Relaxed structures from a DFT study of Y in place of Hf paired with a vacancy of O at the 180° domain wall on (100) in polar orthorhombic (Pca21) HfO2

They can include metastable forms and reference structures, such as a clean host or a free molecule. Learned potentials proposed many of the starting structures, and made any amorphous part.

The defect with the wall at one place (Hf63O127Y, charge +1), relaxed in r2SCAN+rVV10:
191
Lattice="5.0433 5.0175 0 -5.0433 5.0175 0 0.0001 -0.3324 41.897" pbc="T T T"
O -1.288 3.916 0.116
O 3.755 3.916 0.118
O -3.848 6.102 0.496
O 1.195 6.101 0.496
Hf -0.223 2.433 1.153
Hf -0.223 7.45 1.153
Hf -2.702 4.75 1.489
Hf 2.341 4.75 1.49
O -1.035 5.833 2.094
O 4.008 5.833 2.094
O 1.068 3.377 2.496
O 1.068 8.394 2.496
O -1.464 3.406 2.726
O -1.463 8.424 2.727
O -3.487 5.757 3.2
O 1.556 5.757 3.2
Hf -0.207 4.751 3.77
Hf -0.207 9.769 3.77
Hf 2.327 2.389 4.1
Hf 2.327 7.407 4.1
O -0.924 1.4 4.657
O -0.924 6.417 4.657
O 1.066 3.753 5.131
O 1.066 8.77 5.131
O -1.453 3.755 5.337
O 3.591 3.755 5.337
O -3.427 6.409 5.84
O 1.616 6.409 5.84
Hf -0.196 2.383 6.386
Hf -0.196 7.4 6.386
Hf -2.712 4.722 6.715
Hf 2.331 4.722 6.715
O -0.895 5.702 7.255
O 4.149 5.702 7.255
O 1.081 3.342 7.759
O 1.081 8.36 7.759
O -1.444 3.342 7.954
O -1.444 8.36 7.954
O -3.419 5.694 8.464
O 1.624 5.694 8.464
Hf -0.182 4.695 8.998
Hf -0.181 9.713 8.998
Hf 2.338 2.362 9.329
Hf 2.338 7.38 9.329
O -0.9 1.356 9.877
O -0.901 6.373 9.877
O 1.079 3.712 10.379
O 1.079 8.73 10.378
O -1.437 3.708 10.586
O 3.607 3.708 10.585
O -3.424 6.363 11.061
O 1.62 6.363 11.061
Hf -0.179 2.323 11.614
Hf -0.179 7.34 11.613
Hf -2.709 4.688 11.944
Hf 2.334 4.688 11.944
O -0.935 5.681 12.526
O 4.108 5.681 12.525
O 1.093 3.312 12.985
O 1.093 8.329 12.983
O -1.426 3.291 13.219
O -1.426 8.308 13.219
O -3.528 5.729 13.625
O 1.514 5.729 13.624
Hf -0.141 4.636 14.229
Hf -0.141 9.653 14.228
Hf 2.346 2.31 14.558
Hf 2.347 7.326 14.557
O -1.296 5.962 15.233
O 3.746 5.96 15.231
O -3.779 3.765 15.594
O 1.265 3.767 15.598
O -1.233 3.495 15.834
O -1.234 8.511 15.834
O 1.333 1.306 16.213
O 1.333 6.322 16.213
Hf -2.318 4.953 16.84
Hf 2.728 4.955 16.841
Hf 0.168 2.632 17.172
Hf 0.167 7.646 17.169
O -1.478 1.527 17.817
O -1.478 6.539 17.824
O -3.586 3.963 18.207
O 1.458 3.966 18.217
O 3.981 3.951 18.443
O -1.064 3.954 18.451
O 0.968 1.58 18.916
O 0.963 6.598 18.919
Hf -2.306 2.568 19.456
Hf -2.302 7.586 19.452
Hf -4.831 4.936 19.783
Hf 0.209 4.937 19.79
O -1.576 5.93 20.402
O 3.453 5.908 20.371
O -3.577 3.558 20.837
O 1.47 3.554 20.859
O -1.053 8.546 21.044
O -1.048 3.538 21.053
O 0.931 0.897 21.557
O 0.936 5.895 21.57
Hf -2.313 4.893 22.073
Hf 2.743 4.894 22.06
Hf 0.232 2.582 22.406
Hf 0.203 7.574 22.406
O -1.564 1.559 22.956
O -1.58 6.536 23.06
O -3.586 3.903 23.443
O 1.489 3.928 23.519
O 3.983 3.927 23.626
O -1.059 3.949 23.669
O 0.956 1.565 24.177
O 0.896 6.578 24.208
Hf -2.298 2.521 24.635
Hf 2.765 2.559 24.713
Hf -4.872 4.924 24.987
Hf 0.255 4.84 25.06
O 3.449 5.912 25.583
O -3.544 3.548 26.014
O -1.488 6.051 25.982
O 1.464 3.402 26.128
O -1.066 3.485 26.221
O -1.087 8.63 26.198
O 0.911 0.816 26.795
O 1.023 5.702 26.763
Hf -2.428 4.693 27.246
Hf 2.739 4.842 27.335
Y 0.2 7.479 27.529
Hf 0.199 2.526 27.651
O -1.575 1.509 28.23
O -3.613 3.918 28.754
O 1.422 3.866 28.761
O -1.101 3.967 28.805
O 3.871 3.634 28.919
O 0.982 1.484 29.348
O 0.917 6.498 29.425
Hf -2.377 2.526 29.944
Hf 2.568 2.599 30.137
Hf -4.906 4.821 30.264
Hf 0.157 4.888 30.283
O -1.65 5.87 30.672
O 3.377 5.827 30.794
O -3.661 3.481 31.33
O 1.369 3.525 31.41
O -1.131 3.496 31.482
O -1.128 8.546 31.567
O 0.881 0.861 31.955
O 0.838 5.85 32.046
Hf -2.384 4.845 32.557
Hf 2.664 4.888 32.622
Hf 0.137 2.519 32.942
Hf 0.147 7.537 32.93
O -1.668 1.548 33.426
O -1.692 6.549 33.381
O -3.628 3.9 33.938
O 1.407 3.887 33.971
O -1.115 3.885 34.122
O 3.925 3.873 34.154
O 0.847 1.514 34.626
O 0.854 6.549 34.648
Hf -2.368 2.52 35.217
Hf 2.672 2.503 35.206
Hf -4.891 4.84 35.544
Hf 0.158 4.843 35.54
O -1.662 5.827 36.038
O 3.382 5.836 36.046
O -3.632 3.467 36.565
O 1.413 3.459 36.566
O -1.105 3.479 36.763
O -1.107 8.495 36.77
O 0.885 0.813 37.232
O 0.882 5.826 37.236
Hf -2.368 4.838 37.827
Hf 2.675 4.835 37.827
Hf 0.166 2.472 38.16
Hf 0.165 7.488 38.16
O -1.601 1.474 38.688
O -1.602 6.492 38.687
O -3.622 3.826 39.173
O 1.421 3.826 39.176
O -1.11 3.849 39.401
O 3.933 3.848 39.404
O 0.996 1.391 39.793
O 0.995 6.41 39.795
Hf -2.385 2.483 40.437
Hf 2.658 2.483 40.439
Hf -4.863 4.797 40.775
Hf 0.18 4.797 40.776
O -1.233 1.131 41.392
O -1.234 6.148 41.392
O 1.249 3.312 41.783
O 1.249 8.33 41.782

The defect with the wall at one place (Hf63O127Y, charge +1), relaxed in r2SCAN+rVV10:
191
Lattice="5.0433 5.0175 0 -5.0433 5.0175 0 0.0001 -0.3324 41.897" pbc="T T T"
O -1.284 3.876 0.116
O 3.759 3.876 0.115
O -3.847 6.067 0.492
O 1.196 6.067 0.492
Hf -0.2 2.416 1.126
Hf -0.2 7.434 1.125
Hf -2.684 4.739 1.455
Hf 2.36 4.74 1.455
O -1.033 5.84 2.099
O 4.011 5.839 2.099
O 1.075 3.398 2.493
O 1.075 8.415 2.494
O -1.449 3.415 2.726
O -1.449 8.431 2.725
O -3.474 5.781 3.198
O 1.568 5.782 3.199
Hf -0.207 4.795 3.738
Hf 4.838 4.792 3.738
Hf 2.326 2.425 4.068
Hf 2.325 7.445 4.071
O -0.918 1.448 4.657
O -0.921 6.464 4.66
O 1.066 3.805 5.128
O 1.068 8.826 5.132
O -1.457 3.821 5.331
O 3.586 3.821 5.325
O -3.435 6.479 5.845
O 1.611 6.475 5.843
Hf -0.199 2.461 6.35
Hf -0.196 7.48 6.353
Hf -2.719 4.796 6.693
Hf 2.315 4.781 6.677
O -0.903 5.795 7.257
O 4.112 5.795 7.25
O 1.065 3.437 7.763
O 1.064 8.462 7.77
O -1.449 3.438 7.937
O -1.453 8.425 7.932
O -3.422 5.798 8.474
O 1.616 5.792 8.462
Hf 4.824 4.83 8.945
Hf -0.208 4.813 8.959
Hf 2.312 2.491 9.31
Hf 2.348 7.472 9.292
O -0.803 1.557 9.846
O -0.998 6.396 9.942
O 1.043 3.877 10.409
O 1.051 8.883 10.375
O 3.554 3.934 10.49
O -1.482 3.868 10.587
O 1.753 6.516 11.041
O -3.38 6.58 11.14
Hf -0.184 2.546 11.599
Y -0.174 7.503 11.631
Hf -2.865 4.776 11.845
Hf 2.358 4.829 11.922
O -0.921 0.893 12.523
O 1.065 3.503 13.06
O -1.405 3.86 13.137
O 1.11 8.563 13.071
O 3.574 3.56 13.229
O -3.364 5.883 13.649
O 1.438 5.962 13.58
Hf 4.878 4.893 14.253
Hf -0.081 4.814 14.409
Hf 2.335 2.517 14.573
Hf -2.696 2.572 14.561
O -0.887 6.566 14.961
O -0.873 1.607 15.057
O -3.932 3.914 15.627
O 1.124 3.892 15.693
O -1.428 3.882 15.836
O 3.631 3.91 15.81
O 1.63 6.54 16.23
O 1.635 1.539 16.314
Hf -0.173 2.53 16.91
Hf -0.164 7.58 16.854
Hf -2.696 4.883 17.217
Hf 2.362 4.879 17.235
O -0.874 0.844 17.706
O -0.856 5.868 17.662
O 1.085 8.521 18.228
O 1.092 3.511 18.258
O -1.429 3.531 18.43
O 3.614 3.522 18.416
O -3.389 5.872 18.935
O 1.652 5.891 18.914
Hf -0.173 4.9 19.492
Hf 4.87 4.888 19.503
Hf -2.692 2.56 19.837
Hf 2.346 2.556 19.835
O -0.869 1.578 20.321
O -0.867 6.601 20.315
O -3.949 3.941 20.853
O 1.092 3.95 20.853
O -1.431 3.933 21.038
O 3.612 3.93 21.036
O 1.641 1.586 21.546
O 1.642 6.601 21.542
Hf -0.171 2.585 22.113
Hf -0.17 7.6 22.113
Hf -2.694 4.915 22.446
Hf 2.348 4.914 22.446
O -0.885 0.897 22.949
O -0.885 5.913 22.948
O 1.088 3.555 23.468
O 1.088 8.573 23.466
O -1.43 3.568 23.67
O 3.614 3.567 23.669
O -3.417 5.928 24.138
O 1.624 5.929 24.136
Hf -0.174 4.948 24.73
Hf 4.869 4.948 24.729
Hf -2.705 2.582 25.06
Hf 2.338 2.582 25.06
O -0.933 1.592 25.598
O -0.933 6.61 25.597
O -3.951 3.959 26.07
O 1.092 3.96 26.071
O -1.427 3.976 26.305
O 3.616 3.976 26.304
O 1.507 1.535 26.696
O 1.507 6.552 26.696
Hf -0.144 2.634 27.344
Hf -0.144 7.651 27.344
Hf -2.705 4.959 27.672
Hf 2.338 4.959 27.672
O -1.311 1.309 28.305
O -1.311 6.327 28.305
O 1.252 3.501 28.681
O 1.252 8.518 28.681
O -1.248 3.769 28.919
O 3.795 3.769 28.919
O -3.731 5.965 29.282
O 1.312 5.965 29.281
Hf -2.334 2.313 29.955
Hf -2.334 7.331 29.954
Hf -4.892 4.64 30.281
Hf 0.152 4.641 30.282
O -1.505 5.732 30.893
O 3.539 5.732 30.893
O 1.431 3.291 31.292
O 1.431 8.309 31.292
O -1.088 3.315 31.531
O -1.088 8.332 31.531
O -4.1 5.682 31.986
O 0.944 5.682 31.986
Hf -2.333 4.685 32.568
Hf 2.71 4.686 32.568
Hf 0.178 2.317 32.896
Hf 0.178 7.335 32.896
O -1.615 6.355 33.459
O 3.428 6.355 33.459
O -3.612 3.703 33.923
O 1.432 3.703 33.923
O -1.086 3.705 34.141
O 3.957 3.705 34.141
O 0.903 1.346 34.63
O 0.903 6.363 34.63
Hf -2.346 2.357 35.185
Hf -2.346 7.375 35.185
Hf -4.868 4.688 35.51
Hf 0.175 4.688 35.51
O -1.62 5.698 36.063
O 3.423 5.698 36.063
O -3.611 3.339 36.552
O 1.433 3.339 36.552
O -1.093 3.342 36.77
O -1.093 8.36 36.769
O 0.903 0.689 37.235
O 0.903 5.707 37.235
Hf -2.348 4.726 37.799
Hf 2.696 4.726 37.799
Hf 0.183 2.358 38.127
Hf 0.183 7.376 38.127
O -1.585 1.363 38.706
O -1.585 6.381 38.706
O -3.617 3.73 39.162
O 1.426 3.73 39.162
O -1.099 3.753 39.401
O 3.945 3.753 39.401
O 1.008 1.311 39.8
O 1.009 6.329 39.8
Hf -2.38 2.406 40.413
Hf 2.663 2.406 40.413
Hf -4.866 4.732 40.74
Hf 0.177 4.732 40.74
O -1.222 1.079 41.409
O -1.222 6.097 41.409
O 1.259 3.274 41.775
O 1.259 8.291 41.775

The defect with the wall at one place (Hf63O127Y, charge +1), relaxed in r2SCAN+rVV10:
191
Lattice="5.0433 5.0175 0 -5.0433 5.0175 0 0.0001 -0.3324 41.897" pbc="T T T"
O -1.275 3.907 0.117
O 3.768 3.907 0.117
O -3.835 6.091 0.499
O 1.208 6.091 0.499
Hf -0.208 2.423 1.142
Hf -0.208 7.441 1.142
Hf -2.686 4.739 1.478
Hf 2.357 4.739 1.478
O -1.02 5.826 2.099
O 4.023 5.826 2.099
O 1.085 3.368 2.495
O 1.085 8.386 2.495
O -1.447 3.396 2.727
O -1.447 8.414 2.727
O -3.47 5.746 3.204
O 1.573 5.746 3.204
Hf -0.19 4.743 3.76
Hf -0.19 9.76 3.76
Hf 2.345 2.38 4.09
Hf 2.345 7.397 4.09
O -0.908 1.388 4.662
O -0.908 6.405 4.662
O 1.084 3.741 5.132
O 1.084 8.759 5.131
O -1.434 3.746 5.339
O 3.609 3.746 5.339
O -3.409 6.4 5.845
O 1.634 6.399 5.845
Hf -0.177 2.372 6.377
Hf -0.177 7.389 6.377
Hf -2.694 4.711 6.707
Hf 2.349 4.711 6.706
O -0.876 5.693 7.261
O 4.166 5.693 7.26
O 1.1 3.333 7.762
O 1.1 8.351 7.76
O -1.425 3.33 7.957
O -1.425 8.347 7.957
O -3.399 5.682 8.47
O 1.643 5.682 8.47
Hf -0.162 4.684 8.99
Hf -0.163 9.703 8.989
Hf 2.356 2.353 9.322
Hf 2.357 7.369 9.321
O -0.88 1.345 9.882
O -0.884 6.358 9.886
O 1.098 3.7 10.385
O 1.098 8.716 10.379
O -1.416 3.699 10.589
O 3.626 3.699 10.588
O -3.403 6.354 11.07
O 1.641 6.35 11.068
Hf -0.159 2.311 11.607
Hf -0.159 7.328 11.605
Hf -2.689 4.675 11.936
Hf 2.354 4.674 11.941
O -0.916 5.673 12.543
O 4.132 5.67 12.53
O 1.114 3.297 12.998
O 1.117 8.315 12.979
O -1.404 3.279 13.221
O -1.404 8.293 13.218
O -3.493 5.708 13.64
O 1.535 5.713 13.638
Hf -0.127 4.625 14.225
Hf -0.117 9.635 14.218
Hf 2.371 2.298 14.556
Hf 2.37 7.315 14.552
O 3.774 5.938 15.234
O -1.249 5.962 15.275
O -3.764 3.75 15.585
O 1.288 3.766 15.612
O -1.214 3.474 15.839
O -1.222 8.482 15.831
O 1.373 1.314 16.224
O 1.385 6.324 16.236
Hf -2.306 4.933 16.842
Hf 2.761 4.935 16.826
Hf 0.209 2.64 17.175
Hf 0.167 7.608 17.165
O -1.402 1.484 17.829
O -1.455 6.476 17.932
O -3.598 3.945 18.167
O 1.479 3.978 18.253
O 3.979 3.93 18.409
O -1.061 3.952 18.441
O 1.027 1.58 18.91
O 0.962 6.588 18.931
Hf -2.297 2.548 19.399
Hf -2.273 7.602 19.488
Hf -4.892 4.991 19.736
Hf 0.243 4.897 19.817
O 3.475 5.98 20.392
O -3.558 3.6 20.753
O -1.466 6.112 20.785
O 1.448 3.454 20.872
O -1.077 3.538 20.989
O -1.097 8.685 20.969
O 0.921 0.873 21.542
O 1.04 5.764 21.501
Hf -2.443 4.735 22.007
Hf 2.734 4.887 22.105
Y 0.187 7.52 22.285
Hf 0.188 2.57 22.408
O -1.57 1.545 23.008
O 1.411 3.906 23.516
O -3.624 3.957 23.51
O -1.112 4.01 23.569
O 3.862 3.674 23.686
O 0.98 1.522 24.105
O 0.912 6.535 24.18
Hf -2.385 2.568 24.707
Hf 2.559 2.637 24.899
Hf -4.916 4.864 25.025
Hf 0.148 4.93 25.045
O -1.657 5.912 25.438
O 3.368 5.869 25.559
O -3.67 3.524 26.091
O -1.139 3.535 26.244
O 1.361 3.567 26.171
O -1.135 8.586 26.329
O 0.872 0.902 26.719
O 0.828 5.891 26.81
Hf -2.39 4.885 27.32
Hf 2.657 4.927 27.385
Hf 0.129 2.561 27.705
Hf 0.139 7.58 27.692
O -1.704 6.594 28.141
O -1.68 1.593 28.185
O -3.634 3.94 28.703
O 1.401 3.927 28.737
O -1.12 3.929 28.878
O 3.921 3.917 28.91
O 0.831 1.558 29.396
O 0.837 6.592 29.418
Hf 2.667 2.542 29.964
Hf -2.374 2.558 29.975
Hf -4.899 4.88 30.311
Hf 0.149 4.884 30.306
O -1.686 5.853 30.788
O 3.359 5.862 30.795
O -3.639 3.5 31.333
O 1.406 3.492 31.335
O -1.111 3.507 31.505
O -1.113 8.523 31.512
O 0.85 0.835 32.028
O 0.848 5.848 32.031
Hf -2.372 4.858 32.582
Hf 2.671 4.856 32.582
Hf 0.152 2.524 32.922
Hf 0.15 7.54 32.922
O -1.668 1.534 33.416
O -1.669 6.552 33.416
O -3.629 3.885 33.949
O 1.415 3.885 33.952
O -1.111 3.878 34.13
O 3.932 3.876 34.133
O 0.857 1.522 34.641
O 0.856 6.54 34.642
Hf -2.362 2.501 35.198
Hf 2.682 2.502 35.2
Hf -4.879 4.838 35.53
Hf 0.164 4.838 35.53
O -1.652 5.825 36.046
O 3.391 5.825 36.047
O -3.622 3.461 36.562
O 1.422 3.461 36.563
O -1.097 3.469 36.763
O -1.097 8.487 36.764
O 0.893 0.804 37.235
O 0.893 5.821 37.236
Hf -2.358 4.829 37.815
Hf 2.685 4.83 37.816
Hf 0.176 2.466 38.147
Hf 0.176 7.484 38.147
O -1.589 1.466 38.69
O -1.589 6.483 38.69
O -3.61 3.816 39.172
O 1.433 3.816 39.173
O -1.098 3.842 39.401
O 3.945 3.842 39.402
O 1.007 1.385 39.796
O 1.007 6.402 39.797
Hf -2.372 2.472 40.427
Hf 2.672 2.472 40.427
Hf -4.85 4.788 40.764
Hf 0.194 4.788 40.764
O -1.221 1.121 41.395
O -1.221 6.138 41.395
O 1.262 3.304 41.781
O 1.262 8.322 41.781

The defect with the wall at one place (Hf63O127Y, charge +1), relaxed in r2SCAN+rVV10:
191
Lattice="5.0433 5.0175 0 -5.0433 5.0175 0 0.0001 -0.3324 41.897" pbc="T T T"
O -1.277 3.903 0.12
O 3.767 3.902 0.12
O -3.836 6.096 0.488
O 1.207 6.096 0.488
Hf -0.19 2.444 1.145
Hf -0.19 7.462 1.145
Hf -2.672 4.77 1.475
Hf 2.371 4.77 1.475
O -1.014 5.861 2.1
O 4.03 5.861 2.1
O 1.094 3.418 2.495
O 1.094 8.436 2.495
O -1.431 3.44 2.731
O -1.431 8.458 2.731
O -3.456 5.806 3.199
O 1.587 5.806 3.199
Hf -0.181 4.808 3.76
Hf 4.862 4.808 3.76
Hf 2.354 2.443 4.091
Hf 2.354 7.46 4.091
O -0.889 1.464 4.663
O -0.89 6.482 4.663
O 1.101 3.824 5.132
O 1.1 8.841 5.132
O -1.424 3.83 5.338
O 3.62 3.83 5.338
O -3.397 6.489 5.851
O 1.647 6.489 5.85
Hf -0.161 2.475 6.377
Hf -0.16 7.492 6.377
Hf -2.676 4.806 6.709
Hf 2.367 4.806 6.709
O -0.861 5.8 7.259
O 4.182 5.8 7.259
O 1.111 3.449 7.768
O 1.111 8.467 7.767
O -1.408 3.446 7.955
O -1.408 8.463 7.955
O -3.371 5.804 8.479
O 1.672 5.803 8.479
Hf -0.149 4.823 8.989
Hf 4.894 4.823 8.988
Hf 2.373 2.483 9.327
Hf 2.374 7.5 9.326
O -0.844 1.501 9.876
O -0.846 6.517 9.877
O -3.922 3.856 10.387
O 1.121 3.857 10.391
O -1.4 3.861 10.574
O 3.643 3.86 10.574
O -3.366 6.526 11.099
O 1.677 6.524 11.097
Hf -0.139 2.497 11.605
Hf -0.137 7.516 11.603
Hf -2.663 4.831 11.939
Hf 2.381 4.83 11.941
O -0.85 0.814 12.504
O -0.85 5.836 12.509
O 1.125 3.474 13.013
O 1.125 8.495 13.002
O -1.39 3.473 13.2
O -1.39 8.484 13.204
O -3.367 5.835 13.704
O 1.669 5.836 13.697
Hf -0.134 4.854 14.216
Hf 4.912 4.852 14.223
Hf 2.385 2.498 14.559
Hf 2.382 7.519 14.555
O -0.868 1.501 15.158
O -0.889 6.495 15.182
O -3.903 3.871 15.603
O 1.141 3.878 15.624
O -1.376 3.891 15.829
O 3.669 3.884 15.824
O 1.598 1.482 16.294
O 1.609 6.491 16.266
Hf -0.103 2.545 16.833
Hf -0.099 7.545 16.844
Hf 2.387 4.847 17.166
Hf -2.637 4.871 17.18
O -1.159 1.155 17.898
O -1.178 6.194 17.979
O 1.269 8.45 18.177
O 1.285 3.395 18.253
O -1.222 3.68 18.428
O 3.807 3.669 18.406
O 1.386 5.844 18.794
O -3.555 5.821 18.895
Hf -2.305 2.223 19.402
Hf -2.27 7.261 19.494
Hf 0.097 9.663 19.715
Hf 0.203 4.534 19.794
O 3.583 5.743 20.462
O 1.456 8.27 20.736
O 1.416 3.121 20.835
O -1.41 5.822 20.844
O -1.098 3.238 20.987
O -1.119 8.382 20.972
O 1.079 5.492 21.411
O -4.116 5.585 21.532
Hf -2.472 4.43 21.986
Hf 2.73 4.612 22.097
Y 0.161 7.194 22.283
Hf 0.17 2.252 22.394
O 3.464 6.272 23.031
O 1.387 3.631 23.483
O -3.649 3.676 23.497
O -1.133 3.738 23.565
O -1.194 8.426 23.685
O 0.973 1.255 24.097
O 0.915 6.256 24.162
Hf -2.404 2.328 24.705
Hf 2.534 2.395 24.892
Hf 0.122 4.673 25.035
Hf 0.103 9.633 25.015
O -1.668 5.677 25.426
O 3.36 5.64 25.567
O 1.354 8.315 26.082
O -1.163 3.309 26.243
O 1.342 3.345 26.161
O -1.16 8.358 26.324
O 0.855 0.686 26.71
O 0.805 5.674 26.798
Hf -2.406 4.682 27.312
Hf 2.641 4.724 27.377
Hf 0.112 2.349 27.701
Hf 0.123 7.368 27.686
O -1.723 6.392 28.138
O 3.343 6.41 28.185
O -3.653 3.748 28.693
O 1.38 3.733 28.728
O -1.134 3.736 28.874
O 3.906 3.725 28.905
O 0.821 1.372 29.393
O 0.826 6.407 29.413
Hf -2.394 2.388 29.971
Hf -2.397 7.39 29.961
Hf -4.919 4.704 30.306
Hf 0.13 4.707 30.301
O -1.698 5.689 30.783
O 3.346 5.698 30.792
O 1.392 3.336 31.332
O 1.39 8.361 31.33
O -1.13 3.35 31.504
O -1.132 8.366 31.511
O 0.83 0.686 32.022
O 0.828 5.699 32.026
Hf -2.384 4.724 32.578
Hf 2.658 4.721 32.579
Hf 0.139 2.382 32.918
Hf 0.138 7.399 32.918
O -1.687 6.421 33.414
O 3.357 6.421 33.415
O -3.645 3.762 33.944
O 1.398 3.762 33.947
O -1.121 3.756 34.128
O 3.922 3.755 34.131
O 0.849 1.406 34.639
O 0.849 6.424 34.64
Hf -2.378 2.401 35.196
Hf 2.665 2.401 35.197
Hf -4.894 4.731 35.529
Hf 0.149 4.731 35.529
O -1.659 5.732 36.045
O 3.384 5.733 36.045
O -3.631 3.374 36.561
O 1.412 3.373 36.562
O -1.112 3.382 36.765
O -1.112 8.4 36.766
O 0.878 0.724 37.234
O 0.878 5.741 37.234
Hf -2.366 4.762 37.814
Hf 2.677 4.763 37.815
Hf 0.169 2.397 38.146
Hf 0.169 7.414 38.146
O -1.599 1.401 38.697
O -1.6 6.418 38.697
O -3.624 3.766 39.168
O 1.419 3.766 39.168
O -1.105 3.787 39.403
O 3.938 3.787 39.403
O 1.002 1.344 39.795
O 1.003 6.361 39.795
Hf -2.384 2.437 40.431
Hf 2.659 2.437 40.431
Hf -4.865 4.762 40.761
Hf 0.178 4.762 40.761
O -1.218 1.111 41.408
O -1.218 6.129 41.408
O 1.265 3.303 41.779
O 1.265 8.321 41.779

The defect with the wall at one place (Hf63O127Y, charge +1), relaxed in r2SCAN+rVV10:
191
Lattice="5.0433 5.0175 0 -5.0433 5.0175 0 0.0001 -0.3324 41.897" pbc="T T T"
O -1.288 3.894 0.115
O 3.755 3.894 0.115
O -3.844 6.084 0.487
O 1.199 6.083 0.487
Hf -0.205 2.425 1.14
Hf -0.205 7.442 1.14
Hf -2.683 4.748 1.472
Hf 2.361 4.748 1.473
O -1.016 5.831 2.101
O 4.027 5.831 2.101
O 1.093 3.379 2.49
O 1.093 8.396 2.49
O -1.436 3.407 2.726
O -1.436 8.424 2.726
O -3.457 5.762 3.2
O 1.586 5.762 3.2
Hf -0.174 4.755 3.758
Hf -0.174 9.773 3.758
Hf 2.367 2.391 4.089
Hf 2.367 7.409 4.089
O -0.88 1.407 4.664
O -0.881 6.425 4.664
O 1.113 3.762 5.13
O 1.113 8.779 5.13
O -1.406 3.767 5.337
O 3.637 3.767 5.337
O -3.375 6.422 5.851
O 1.668 6.422 5.851
Hf -0.14 2.401 6.377
Hf -0.14 7.418 6.377
Hf -2.653 4.737 6.71
Hf 2.39 4.736 6.709
O -0.829 5.718 7.261
O 4.214 5.718 7.261
O 1.143 3.364 7.766
O 1.143 8.381 7.767
O -1.379 3.36 7.952
O -1.379 8.377 7.952
O -3.338 5.713 8.485
O 1.706 5.713 8.484
Hf -0.111 4.722 8.989
Hf -0.111 9.74 8.989
Hf 2.417 2.387 9.329
Hf 2.417 7.405 9.328
O -0.801 1.4 9.876
O -0.8 6.417 9.876
O 1.164 3.749 10.393
O 1.164 8.766 10.393
O -1.354 3.752 10.572
O 3.69 3.752 10.571
O -3.307 6.414 11.109
O 1.736 6.414 11.108
Hf -0.088 2.376 11.605
Hf -0.088 7.395 11.604
Hf -2.607 4.712 11.943
Hf 2.438 4.714 11.945
O -0.773 0.675 12.498
O -0.777 5.696 12.499
O 1.189 3.339 13.014
O 1.188 8.357 13.015
O -1.333 3.336 13.191
O -1.332 8.351 13.193
O -3.287 5.686 13.73
O 1.753 5.689 13.725
Hf -0.065 4.701 14.215
Hf -0.063 9.716 14.223
Hf 2.464 2.36 14.559
Hf 2.459 7.385 14.562
O -0.76 1.375 15.124
O -0.764 6.384 15.132
O -3.83 3.728 15.637
O 1.207 3.718 15.628
O -1.308 3.743 15.817
O 3.743 3.731 15.813
O 1.765 6.376 16.331
O -3.272 6.385 16.354
Hf -0.043 2.363 16.832
Hf -0.037 7.373 16.837
Hf -2.554 4.702 17.194
Hf 2.46 4.672 17.163
O -0.78 0.691 17.778
O -0.753 5.715 17.809
O 1.232 3.309 18.246
O 1.248 8.337 18.245
O -1.26 3.328 18.415
O -1.288 8.296 18.434
O 1.78 5.65 18.908
O -3.272 5.693 19
Hf -0.039 9.714 19.428
Hf -0.019 4.677 19.48
Hf 2.488 2.368 19.824
Hf 2.562 7.312 19.757
O -0.647 1.264 20.541
O -1.002 6.083 20.668
O -3.726 3.761 20.799
O 1.223 3.68 20.853
O -1.233 3.567 20.996
O 3.76 3.755 20.956
O 1.68 6.309 21.335
O -3.133 6.576 21.852
Hf -2.462 4.723 22.071
Hf 2.573 4.788 22.232
Y 0.076 7.473 22.201
Hf 0.056 2.418 22.315
O -1.494 1.309 23.125
O -3.719 3.945 23.463
O 1.286 3.858 23.499
O -1.19 3.853 23.551
O -1.267 8.579 23.695
O 0.845 6.416 24.045
O 0.775 1.5 24.172
Hf -2.484 2.484 24.683
Hf 2.425 2.535 24.855
Hf 5.019 4.824 24.994
Hf 0.05 4.851 25.034
O -1.764 5.821 25.363
O 3.212 5.799 25.588
O 1.256 8.46 26.037
O -1.251 3.462 26.222
O 1.253 3.489 26.155
O -1.261 8.511 26.317
O 0.755 0.812 26.721
O 0.705 5.826 26.764
Hf -2.509 4.806 27.295
Hf 2.546 4.846 27.378
Hf 0.021 2.483 27.689
Hf 0.025 7.515 27.661
O -1.813 6.515 28.109
O 3.262 6.533 28.177
O -3.739 3.864 28.676
O 1.289 3.853 28.722
O 3.818 3.84 28.9
O -1.226 3.857 28.863
O 0.735 1.488 29.383
O 0.738 6.518 29.387
Hf 2.566 2.471 29.949
Hf -2.474 2.489 29.956
Hf -4.996 4.813 30.297
Hf 0.053 4.816 30.288
O -1.776 5.791 30.771
O 3.269 5.799 30.782
O 1.319 3.431 31.321
O 1.314 8.458 31.316
O -1.201 3.445 31.494
O -1.202 8.461 31.503
O 0.764 0.775 32.012
O 0.762 5.79 32.011
Hf -2.454 4.804 32.569
Hf 2.589 4.802 32.569
Hf 0.073 2.468 32.909
Hf 0.072 7.484 32.909
O -1.744 1.478 33.404
O -1.745 6.495 33.403
O -3.702 3.832 33.936
O 1.341 3.833 33.94
O -1.182 3.827 34.122
O 3.862 3.825 34.126
O 0.791 1.472 34.627
O 0.791 6.49 34.628
Hf -2.429 2.455 35.188
Hf 2.614 2.455 35.19
Hf -4.942 4.79 35.521
Hf 0.101 4.79 35.522
O -1.708 5.785 36.037
O 3.335 5.786 36.038
O -3.677 3.423 36.553
O 1.367 3.422 36.555
O -1.153 3.43 36.76
O -1.153 8.447 36.762
O 0.842 0.767 37.225
O 0.842 5.784 37.225
Hf -2.406 4.798 37.809
Hf 2.637 4.799 37.809
Hf 0.134 2.434 38.141
Hf 0.134 7.452 38.141
O -1.626 1.429 38.688
O -1.626 6.447 38.688
O -3.648 3.785 39.165
O 1.395 3.785 39.166
O -1.133 3.811 39.401
O 3.91 3.811 39.401
O 0.977 1.359 39.787
O 0.977 6.376 39.787
Hf -2.401 2.444 40.426
Hf 2.642 2.444 40.426
Hf -4.878 4.767 40.758
Hf 0.165 4.766 40.758
O -1.238 1.109 41.401
O -1.238 6.126 41.401
O 1.248 3.297 41.776
O 1.248 8.314 41.776
